Relaxed structures from a DFT study of Mn substituting for Al at the Σ3 (112)[1-10] symmetric tilt grain boundary in L12 Al3Sc

They can include metastable forms and reference structures, such as a clean host or a free molecule. Learned potentials proposed many of the starting structures, and made any amorphous part.

A periodic cell (Al179MnSc60, net moment 3.6 μB), relaxed in r2SCAN with the first 40 atoms held:
240
Lattice="11.5587 7.0782 0 -11.5587 7.0782 0 0 0 25.6101" pbc="T T T"
Sc 0 2.244 0.125
Sc 0 9.322 0.125
Al -7.167 4.613 0.354
Al -4.392 4.613 0.354
Al 4.392 4.613 0.354
Al 7.167 4.613 0.354
Al -1.486 4.699 0.416
Al 1.485 4.699 0.416
Al -1.486 11.777 0.416
Al 1.485 11.777 0.416
Sc -2.957 2.21 0.86
Sc 2.957 2.21 0.86
Al -5.78 9.195 0.866
Al 5.779 9.195 0.866
Sc -2.957 9.288 0.86
Sc 2.957 9.288 0.86
Al -10.169 7.025 1.826
Al -1.39 7.025 1.826
Al 1.39 7.025 1.826
Al 10.169 7.025 1.826
Al -7.186 6.944 1.862
Al -4.374 6.944 1.862
Al 4.373 6.943 1.862
Al 7.185 6.943 1.862
Al -5.78 4.835 23.697
Sc -2.883 4.805 23.654
Sc 2.883 4.805 23.654
Al 5.779 4.835 23.697
Sc -2.883 11.883 23.654
Sc 2.883 11.883 23.654
Al 0 4.733 23.753
Al 0 11.811 23.753
Al -9.997 7.127 24.718
Al -1.562 7.127 24.718
Al 1.562 7.127 24.718
Al 9.997 7.127 24.718
Al -7.208 7.172 24.718
Al -4.351 7.172 24.718
Al 4.351 7.172 24.718
Al 7.208 7.172 24.718
Al -2.899 4.569 2.746
Al 2.902 4.567 2.744
Al -2.899 11.647 2.745
Al 2.902 11.647 2.746
Sc -5.779 4.56 2.778
Sc 0.001 4.613 2.778
Sc 5.78 4.56 2.777
Sc 0.002 11.691 2.778
Al -1.422 2.216 3.411
Al 1.424 2.218 3.413
Al -1.423 9.295 3.412
Al 1.423 9.296 3.411
Al -7.222 9.276 3.473
Al -4.334 9.277 3.474
Al 4.336 9.275 3.472
Al 7.224 9.277 3.473
Sc -8.673 6.962 4.36
Al -5.779 6.958 4.356
Sc -2.883 6.964 4.362
Al 0.001 6.977 4.352
Sc 2.885 6.959 4.356
Al 5.78 6.956 4.355
Sc 8.676 6.961 4.357
Al 0.002 14.055 4.353
Al -7.223 4.607 5.231
Al -4.33 4.607 5.229
Al -1.443 4.617 5.224
Al 1.446 4.614 5.222
Al 4.334 4.603 5.229
Al 7.229 4.603 5.227
Al -1.442 11.693 5.224
Al 1.447 11.694 5.224
Al -2.881 2.246 5.987
Sc 0 2.25 5.976
Al 2.888 2.246 6
Sc -5.778 9.309 6.001
Al -2.885 9.324 6
Sc 0.002 9.328 5.976
Al 2.884 9.325 5.988
Sc 5.781 9.306 5.997
Al 4.328 6.942 6.862
Al 7.234 6.943 6.862
Al -10.122 6.956 6.868
Al -7.233 6.956 6.866
Al -4.322 6.956 6.866
Al -1.433 6.957 6.869
Al 1.443 6.957 6.87
Al 10.119 6.958 6.87
Al -5.777 4.575 7.747
Al -0.001 4.61 7.749
Sc -2.895 4.604 7.769
Sc 2.897 4.596 7.767
Al 5.781 4.579 7.75
Sc -2.891 11.675 7.768
Al 0.006 11.687 7.75
Sc 2.9 11.682 7.769
Al -1.438 2.233 8.478
Al 1.431 2.235 8.471
Al -7.197 9.304 8.526
Al -4.359 9.304 8.528
Al -1.426 9.312 8.471
Al 1.442 9.312 8.478
Al 4.332 9.284 8.467
Al 7.23 9.284 8.468
Sc -5.778 6.922 9.328
Sc 5.781 6.93 9.339
Al 2.91 6.933 9.388
Al 8.652 6.934 9.388
Al -8.654 6.95 9.386
Al -2.9 6.951 9.386
Sc 0.003 6.974 9.406
Sc 0 14.052 9.406
Al -1.495 4.686 10.377
Al 1.497 4.693 10.37
Al -1.491 11.771 10.372
Al 1.499 11.764 10.377
Al 4.398 4.579 10.49
Al 7.165 4.58 10.489
Al -7.198 4.666 10.51
Al -4.355 4.667 10.51
Sc -2.893 2.26 10.846
Sc 2.897 9.337 10.847
Al -0.019 2.342 10.945
Sc 2.829 2.266 10.852
Mn -5.777 9.263 10.925
Sc -2.826 9.345 10.852
Al 5.781 9.309 10.894
Al 0.022 9.42 10.945
Al 4.354 6.949 11.911
Al 7.206 6.947 11.909
Al -10.005 7.021 11.917
Al -7.208 7.036 11.9
Al -4.348 7.035 11.899
Al -1.551 7.02 11.917
Al 1.562 7.026 11.915
Al 9.998 7.025 11.915
Sc 0.006 4.828 12.927
Sc -0.001 11.906 12.93
Al -7.158 9.547 13.125
Al -4.398 9.543 13.125
Al -1.491 2.378 13.221
Al 1.469 2.372 13.226
Al -1.464 9.448 13.225
Al 1.496 9.457 13.222
Al 4.398 9.544 13.155
Al 7.164 9.543 13.156
Sc -2.96 4.879 13.655
Sc 2.958 4.86 13.666
Al -5.779 4.986 13.652
Al 5.78 4.965 13.672
Sc -2.958 11.937 13.661
Sc 2.963 11.957 13.655
Al -10.171 7.132 14.635
Al -1.385 7.132 14.634
Al 1.392 7.129 14.631
Al 10.168 7.13 14.63
Al -7.186 7.226 14.67
Al -4.37 7.225 14.67
Al 4.375 7.216 14.666
Al 7.186 7.216 14.665
Al -2.904 2.514 15.547
Al 2.903 2.503 15.539
Al -2.902 9.581 15.537
Al 2.905 9.591 15.548
Sc -0.005 2.462 15.588
Sc 0.006 9.54 15.588
Sc -5.779 9.602 15.58
Sc 5.78 9.604 15.58
Al -1.423 4.861 16.215
Al 1.424 4.857 16.213
Al -1.423 11.934 16.212
Al 1.425 11.94 16.214
Al -7.222 4.887 16.274
Al -4.336 4.888 16.273
Al 4.335 4.88 16.277
Al 7.225 4.881 16.275
Al -0.001 0.096 17.156
Sc -8.676 7.194 17.165
Al -5.778 7.202 17.162
Sc -2.882 7.196 17.163
Al 0.001 7.174 17.157
Sc 2.885 7.194 17.162
Al 5.78 7.199 17.159
Sc 8.674 7.195 17.161
Al -1.447 2.461 18.028
Al 1.444 2.459 18.029
Al -4.333 9.55 18.03
Al -1.445 9.538 18.027
Al 1.447 9.538 18.029
Al 4.333 9.55 18.033
Al 7.224 9.549 18.034
Al -7.227 9.55 18.029
Sc -5.779 4.846 18.805
Al -2.882 4.828 18.792
Sc 0.001 4.823 18.782
Al 2.882 4.829 18.793
Sc 5.779 4.845 18.804
Al -2.882 11.907 18.792
Sc 0 11.901 18.781
Al 2.881 11.906 18.792
Al -10.119 7.192 19.675
Al -7.232 7.207 19.665
Al -4.327 7.208 19.665
Al -1.439 7.193 19.675
Al 1.44 7.192 19.675
Al 4.329 7.207 19.665
Al 7.23 7.208 19.664
Al 10.118 7.193 19.674
Sc -2.894 2.473 20.57
Al 0 2.463 20.554
Sc 2.893 2.472 20.57
Al 0 9.541 20.553
Al -5.779 9.569 20.555
Sc -2.894 9.551 20.569
Sc 2.893 9.551 20.57
Al 5.779 9.57 20.558
Al -1.432 4.837 21.284
Al 1.431 4.837 21.284
Al -7.229 4.862 21.278
Al -4.329 4.863 21.276
Al 4.33 4.862 21.277
Al 7.23 4.863 21.275
Al -1.432 11.915 21.284
Al 1.431 11.916 21.284
Sc -5.779 7.211 22.141
Sc 5.78 7.21 22.142
Sc 0 0.099 22.211
Al -8.656 7.204 22.191
Al -2.903 7.205 22.19
Sc 0 7.177 22.211
Al 2.903 7.204 22.19
Al 8.656 7.205 22.19
Al -1.494 2.384 23.179
Al 1.493 2.384 23.179
Al -1.494 9.462 23.179
Al 1.493 9.462 23.179
Al -7.2 9.495 23.29
Al -4.36 9.496 23.288
Al 4.358 9.495 23.289
Al 7.198 9.497 23.288

A periodic cell (Al179MnSc60, net moment 3.8 μB), relaxed in r2SCAN with the first 40 atoms held:
240
Lattice="11.5587 7.0782 0 -11.5587 7.0782 0 0 0 25.6101" pbc="T T T"
Sc 0 2.244 0.125
Sc 0 9.322 0.125
Al -7.167 4.613 0.354
Al -4.392 4.613 0.354
Al 4.392 4.613 0.354
Al 7.167 4.613 0.354
Al -1.486 4.699 0.416
Al 1.485 4.699 0.416
Al -1.486 11.777 0.416
Al 1.485 11.777 0.416
Sc -2.957 2.21 0.86
Sc 2.957 2.21 0.86
Al -5.78 9.195 0.866
Al 5.779 9.195 0.866
Sc -2.957 9.288 0.86
Sc 2.957 9.288 0.86
Al -10.169 7.025 1.826
Al -1.39 7.025 1.826
Al 1.39 7.025 1.826
Al 10.169 7.025 1.826
Al -7.186 6.944 1.862
Al -4.374 6.944 1.862
Al 4.373 6.943 1.862
Al 7.185 6.943 1.862
Al -5.78 4.835 23.697
Sc -2.883 4.805 23.654
Sc 2.883 4.805 23.654
Al 5.779 4.835 23.697
Sc -2.883 11.883 23.654
Sc 2.883 11.883 23.654
Al 0 4.733 23.753
Al 0 11.811 23.753
Al -9.997 7.127 24.718
Al -1.562 7.127 24.718
Al 1.562 7.127 24.718
Al 9.997 7.127 24.718
Al -7.208 7.172 24.718
Al -4.351 7.172 24.718
Al 4.351 7.172 24.718
Al 7.208 7.172 24.718
Al -2.899 4.57 2.746
Al 2.902 4.57 2.745
Al -2.899 11.648 2.747
Al 2.902 11.649 2.745
Sc -5.778 4.562 2.779
Sc 0.001 4.615 2.779
Sc 5.78 4.561 2.778
Sc 0.001 11.693 2.78
Al -1.422 2.218 3.412
Al 1.424 2.22 3.413
Al -1.423 9.296 3.411
Al 1.423 9.298 3.411
Al -7.222 9.277 3.473
Al -4.335 9.278 3.474
Al 4.337 9.277 3.471
Al 7.225 9.278 3.473
Sc -8.674 6.964 4.36
Al -5.779 6.959 4.357
Sc -2.883 6.964 4.359
Al 0.002 6.98 4.352
Sc 2.885 6.963 4.357
Al 5.78 6.959 4.356
Sc 8.677 6.964 4.359
Al 0.002 14.059 4.353
Al -7.223 4.609 5.231
Al -4.329 4.608 5.23
Al -1.442 4.619 5.225
Al 1.447 4.618 5.224
Al 4.335 4.608 5.231
Al 7.228 4.608 5.23
Al -1.443 11.698 5.226
Al 1.446 11.697 5.224
Al -2.878 2.25 5.99
Sc 0.003 2.254 5.98
Al 2.884 2.252 5.993
Sc -5.779 9.311 6.004
Al -2.88 9.327 5.99
Sc 0.001 9.333 5.977
Al 2.883 9.331 5.987
Sc 5.782 9.312 5.999
Al -7.229 6.95 6.865
Al -4.325 6.95 6.863
Al 7.234 6.95 6.861
Al -10.117 6.963 6.874
Al -1.437 6.963 6.87
Al 1.442 6.963 6.87
Al 4.328 6.95 6.86
Al 10.123 6.963 6.872
Al -5.777 4.587 7.755
Sc -2.888 4.604 7.768
Al 0.004 4.615 7.75
Sc 2.896 4.606 7.769
Al 5.781 4.588 7.754
Sc -2.892 11.683 7.769
Al 0.002 11.694 7.752
Sc 2.896 11.685 7.769
Al -1.427 2.239 8.482
Al 1.434 2.244 8.489
Al -7.227 9.297 8.481
Al -4.329 9.293 8.477
Al -1.429 9.318 8.479
Al 1.434 9.32 8.477
Al 4.331 9.295 8.468
Al 7.23 9.294 8.472
Sc -5.778 6.946 9.342
Sc 5.782 6.947 9.335
Al -2.901 6.949 9.388
Al 8.66 6.949 9.388
Al -8.653 6.954 9.393
Sc 0.001 6.978 9.404
Al 2.905 6.953 9.385
Sc 0.003 14.058 9.411
Al -1.486 4.688 10.379
Al 1.502 4.697 10.388
Al -1.49 11.773 10.379
Al 1.5 11.779 10.386
Al -7.195 4.665 10.497
Al -4.354 4.661 10.482
Al 4.363 4.665 10.499
Al 7.202 4.657 10.49
Sc -2.884 2.27 10.847
Sc -2.878 9.349 10.847
Sc 2.884 9.356 10.845
Sc 2.887 2.275 10.86
Al -5.782 9.316 10.912
Al 5.778 9.319 10.889
Al 0.003 9.422 10.945
Al 0.007 2.339 10.971
Al -9.999 7.039 11.925
Al -7.206 6.991 11.928
Al -4.35 6.982 11.915
Al -1.559 7.025 11.915
Al 1.556 7.038 11.909
Al 4.353 7 11.906
Al 7.208 6.982 11.916
Al 10.002 7.03 11.914
Sc 0.003 4.832 12.941
Sc 0.004 11.916 12.938
Al -1.497 2.375 13.221
Al -7.169 9.547 13.198
Al -4.379 9.535 13.159
Al -1.474 9.454 13.217
Al 1.484 9.457 13.22
Al 4.393 9.547 13.157
Al 7.161 9.547 13.156
Al 1.497 2.385 13.259
Sc 2.965 4.909 13.587
Sc -2.958 4.867 13.668
Al -5.786 4.974 13.669
Al 5.789 4.962 13.662
Sc -2.952 11.944 13.666
Sc 2.954 11.944 13.661
Al -1.389 7.132 14.632
Al 1.385 7.125 14.634
Al 10.182 7.124 14.628
Al -10.136 7.171 14.66
Al -4.377 7.211 14.664
Al 4.384 7.205 14.662
Al 7.19 7.216 14.665
Al -7.211 7.251 14.69
Mn 2.901 2.469 15.501
Al 2.899 9.582 15.549
Al -2.919 2.509 15.552
Sc -0.055 2.454 15.586
Sc 0.003 9.536 15.586
Sc -5.727 9.592 15.585
Al -2.883 9.585 15.552
Sc 5.774 9.593 15.582
Al 1.462 4.798 16.176
Al 4.295 4.819 16.242
Al -1.418 4.86 16.216
Al -1.423 11.931 16.217
Al 1.417 11.939 16.205
Al -7.222 4.878 16.27
Al -4.336 4.876 16.276
Al 7.222 4.882 16.274
Al 0.007 7.159 17.147
Al 0.001 0.095 17.158
Sc -8.678 7.159 17.185
Al -5.783 7.197 17.159
Sc -2.884 7.191 17.16
Sc 2.885 7.183 17.158
Al 5.774 7.182 17.15
Sc 8.675 7.192 17.16
Al -1.448 2.458 18.034
Al 1.473 2.46 17.973
Al -7.259 9.547 17.977
Al -4.331 9.545 18.039
Al -1.44 9.531 18.029
Al 1.443 9.528 18.03
Al 4.333 9.541 18.033
Al 7.219 9.543 18.034
Sc -5.782 4.843 18.804
Al -2.882 4.825 18.793
Sc 0.006 4.816 18.773
Al 2.882 4.824 18.788
Sc 5.774 4.837 18.794
Al -2.881 11.903 18.793
Sc 0.003 11.899 18.781
Al 2.88 11.893 18.797
Al -10.125 7.196 19.675
Al -7.228 7.21 19.665
Al -4.323 7.201 19.666
Al -1.436 7.188 19.672
Al 1.438 7.186 19.67
Al 4.328 7.2 19.66
Al 7.228 7.202 19.663
Al 10.114 7.188 19.676
Al 0.002 2.459 20.543
Al -5.785 9.564 20.542
Sc -2.895 2.469 20.57
Sc 2.892 2.471 20.565
Sc -2.894 9.547 20.57
Al -0.001 9.536 20.554
Sc 2.892 9.546 20.568
Al 5.779 9.565 20.556
Al -1.431 4.834 21.282
Al 1.43 4.834 21.281
Al -7.229 4.86 21.277
Al -4.329 4.86 21.275
Al 4.331 4.857 21.276
Al 7.228 4.859 21.274
Al -1.433 11.912 21.283
Al 1.43 11.914 21.284
Sc -5.778 7.209 22.14
Sc 5.78 7.207 22.141
Sc -0.001 0.099 22.21
Al -8.656 7.205 22.191
Al -2.903 7.202 22.188
Sc 0 7.175 22.212
Al 2.903 7.202 22.188
Al 8.656 7.202 22.187
Al -1.492 2.384 23.175
Al 1.492 2.385 23.177
Al -1.495 9.461 23.178
Al 1.492 9.461 23.177
Al -7.2 9.495 23.286
Al -4.361 9.495 23.283
Al 4.358 9.494 23.285
Al 7.2 9.495 23.285

A periodic cell (Al179MnSc60, net moment 4.1 μB), relaxed in r2SCAN with the first 40 atoms held:
240
Lattice="11.5587 7.0782 0 -11.5587 7.0782 0 0 0 25.6101" pbc="T T T"
Sc 0 2.244 0.125
Sc 0 9.322 0.125
Al -7.167 4.613 0.354
Al -4.392 4.613 0.354
Al 4.392 4.613 0.354
Al 7.167 4.613 0.354
Al -1.486 4.699 0.416
Al 1.485 4.699 0.416
Al -1.486 11.777 0.416
Al 1.485 11.777 0.416
Sc -2.957 2.21 0.86
Sc 2.957 2.21 0.86
Al -5.78 9.195 0.866
Al 5.779 9.195 0.866
Sc -2.957 9.288 0.86
Sc 2.957 9.288 0.86
Al -10.169 7.025 1.826
Al -1.39 7.025 1.826
Al 1.39 7.025 1.826
Al 10.169 7.025 1.826
Al -7.186 6.944 1.862
Al -4.374 6.944 1.862
Al 4.373 6.943 1.862
Al 7.185 6.943 1.862
Al -5.78 4.835 23.697
Sc -2.883 4.805 23.654
Sc 2.883 4.805 23.654
Al 5.779 4.835 23.697
Sc -2.883 11.883 23.654
Sc 2.883 11.883 23.654
Al 0 4.733 23.753
Al 0 11.811 23.753
Al -9.997 7.127 24.718
Al -1.562 7.127 24.718
Al 1.562 7.127 24.718
Al 9.997 7.127 24.718
Al -7.208 7.172 24.718
Al -4.351 7.172 24.718
Al 4.351 7.172 24.718
Al 7.208 7.172 24.718
Al -2.899 4.566 2.747
Al 2.902 4.566 2.746
Al -2.899 11.645 2.746
Al 2.902 11.644 2.746
Sc -5.779 4.557 2.778
Sc 0.001 4.612 2.78
Sc 5.78 4.558 2.778
Sc 0.001 11.689 2.778
Al -1.423 2.215 3.413
Al 1.424 2.217 3.414
Al -1.423 9.292 3.413
Al 1.425 9.293 3.414
Al -7.224 9.273 3.475
Al -4.335 9.273 3.474
Al 4.337 9.272 3.473
Al 7.225 9.274 3.475
Sc -8.673 6.959 4.359
Al -5.778 6.951 4.357
Sc -2.882 6.956 4.36
Al 0.001 6.973 4.355
Sc 2.885 6.955 4.359
Al 5.779 6.952 4.358
Sc 8.676 6.96 4.36
Al 0.001 14.055 4.351
Al -7.223 4.601 5.23
Al -4.329 4.599 5.231
Al -1.444 4.61 5.229
Al 1.448 4.609 5.227
Al 4.334 4.599 5.234
Al 7.228 4.601 5.229
Al -1.443 11.69 5.223
Al 1.447 11.689 5.222
Al -2.876 2.242 5.998
Sc 0.001 2.248 5.98
Al 2.879 2.243 5.999
Sc -5.776 9.302 5.999
Al -2.879 9.317 5.988
Sc 0.001 9.322 5.979
Al 2.882 9.319 5.988
Sc 5.779 9.302 5.999
Al -7.225 6.937 6.859
Al -4.321 6.937 6.866
Al -1.438 6.949 6.878
Al 1.442 6.948 6.878
Al 4.324 6.936 6.866
Al 7.228 6.938 6.859
Al -10.114 6.961 6.87
Al 10.118 6.963 6.871
Al 0.002 11.675 7.743
Al -5.778 4.576 7.755
Sc -2.886 4.589 7.782
Al 0.002 4.599 7.757
Sc 2.891 4.589 7.784
Al 5.782 4.576 7.756
Sc -2.889 11.673 7.766
Sc 2.894 11.673 7.766
Al -1.403 2.232 8.529
Al 1.407 2.233 8.53
Al -7.222 9.28 8.462
Al -4.321 9.28 8.471
Al -1.43 9.302 8.478
Al 1.434 9.303 8.478
Al 4.323 9.28 8.47
Al 7.225 9.281 8.463
Sc -5.777 6.937 9.341
Sc 5.778 6.937 9.34
Al -8.655 6.939 9.38
Al -2.893 6.924 9.404
Al 2.897 6.923 9.404
Al 8.659 6.939 9.38
Sc 0.002 6.959 9.418
Sc 0.001 14.02 9.386
Al -1.449 4.619 10.434
Al 1.455 4.62 10.434
Al -1.502 11.771 10.387
Al 1.506 11.77 10.388
Al -7.196 4.648 10.486
Al 7.2 4.649 10.485
Al -4.352 4.657 10.5
Al 4.357 4.657 10.502
Sc -2.937 2.249 10.842
Sc 2.94 2.248 10.843
Sc -2.876 9.34 10.846
Sc 2.88 9.34 10.847
Al -5.759 9.314 10.889
Al 5.762 9.315 10.889
Al 0.002 9.416 10.946
Mn 0.001 2.298 10.977
Al -7.211 6.977 11.917
Al -4.352 6.986 11.918
Al -1.569 7.019 11.917
Al 1.571 7.02 11.917
Al 4.354 6.987 11.919
Al 7.213 6.975 11.915
Al -10.04 7.069 11.891
Al 10.041 7.067 11.89
Sc 0.002 11.911 12.933
Sc 0.002 4.893 13.03
Al -1.47 2.404 13.172
Al 1.474 2.405 13.174
Al -7.152 9.55 13.157
Al -4.381 9.549 13.159
Al -1.482 9.459 13.218
Al 1.486 9.461 13.219
Al 4.384 9.55 13.16
Al 7.155 9.549 13.157
Sc -2.965 4.874 13.663
Sc 2.965 4.874 13.663
Al -5.786 4.971 13.666
Al 5.787 4.971 13.664
Sc -2.949 11.958 13.657
Sc 2.95 11.958 13.659
Al -1.39 7.145 14.639
Al 1.393 7.146 14.64
Al -10.167 7.151 14.623
Al 10.168 7.152 14.621
Al -7.185 7.225 14.665
Al -4.375 7.22 14.667
Al 4.378 7.22 14.668
Al 7.188 7.224 14.665
Al -2.895 2.508 15.523
Al 2.896 2.508 15.524
Al -2.897 9.594 15.549
Sc 0 2.472 15.571
Sc -5.775 9.604 15.583
Sc 0 9.554 15.586
Al 2.898 9.593 15.551
Sc 5.777 9.603 15.583
Al -1.42 4.867 16.208
Al 1.421 4.869 16.207
Al -1.421 11.95 16.209
Al 1.422 11.951 16.21
Al -7.224 4.887 16.274
Al -4.333 4.882 16.276
Al 4.334 4.881 16.277
Al 7.225 4.888 16.273
Al 0 0.108 17.151
Sc -8.676 7.201 17.159
Al -5.78 7.203 17.159
Sc -2.885 7.2 17.164
Al 0 7.183 17.157
Sc 2.886 7.198 17.165
Al 5.782 7.203 17.159
Sc 8.676 7.201 17.158
Al -1.446 2.469 18.017
Al 1.445 2.468 18.018
Al -1.445 9.545 18.029
Al 1.444 9.543 18.03
Al -7.228 9.553 18.029
Al -4.333 9.554 18.033
Al 4.332 9.554 18.032
Al 7.227 9.553 18.03
Sc -5.778 4.848 18.803
Al -2.881 4.832 18.793
Sc 0 4.829 18.78
Al 2.881 4.833 18.792
Sc 5.778 4.848 18.802
Al -2.882 11.91 18.79
Sc 0.001 11.909 18.78
Al 2.881 11.911 18.79
Al -10.12 7.197 19.671
Al -7.232 7.21 19.664
Al -4.328 7.211 19.665
Al -1.439 7.198 19.674
Al 1.438 7.196 19.675
Al 4.328 7.21 19.665
Al 7.233 7.21 19.663
Al 10.119 7.198 19.671
Al -0.001 2.466 20.55
Sc -2.893 2.476 20.567
Sc 2.892 2.475 20.567
Al 0 9.546 20.556
Al -5.781 9.571 20.555
Sc -2.894 9.554 20.57
Sc 2.893 9.553 20.57
Al 5.78 9.571 20.555
Al -1.432 4.839 21.283
Al 1.431 4.84 21.283
Al -7.229 4.865 21.277
Al -4.329 4.864 21.276
Al 4.33 4.864 21.277
Al 7.229 4.865 21.275
Al -1.432 11.918 21.283
Al 1.432 11.919 21.282
Sc -5.779 7.211 22.141
Sc 5.78 7.211 22.141
Sc 0 0.102 22.209
Al -8.656 7.206 22.189
Al -2.903 7.206 22.189
Sc 0 7.179 22.212
Al 2.903 7.206 22.19
Al 8.656 7.206 22.189
Al -1.494 2.385 23.178
Al 1.492 2.385 23.178
Al -1.494 9.463 23.179
Al 1.493 9.463 23.179
Al -7.201 9.495 23.288
Al -4.361 9.497 23.288
Al 4.358 9.495 23.29
Al 7.198 9.497 23.287
